Relaxed crystal structures

Hf2RuIr (Fm-3m), relaxed in r2SCAN:
{"group": "Fm-3m", "cell": {"a": 6.5}, "sites": [["Hf", "8c", 0.25, 0.25, 0.25], ["Ru", "4a", 0, 0, 0], ["Ir", "4b", 0.5, 0.5, 0.5]]}

V3Ru3Ir2 (Cmmm), relaxed in r2SCAN:
{"group": "Cmmm", "cell": {"a": 7.915, "b": 7.041, "c": 3.908}, "sites": [["V", "2a", 0, 0, 0], ["V", "4h", 0.2878, 0, 0.5], ["Ru", "2b", 0.5, 0, 0], ["Ir", "4e", 0.25, 0.25, 0], ["Ru", "4j", 0, 0.2171, 0.5]]}

RuIrZn2 (Fm-3m), relaxed in r2SCAN:
{"group": "Fm-3m", "cell": {"a": 6}, "sites": [["Zn", "8c", 0.25, 0.25, 0.25], ["Ru", "4a", 0, 0, 0], ["Ir", "4b", 0.5, 0.5, 0.5]]}
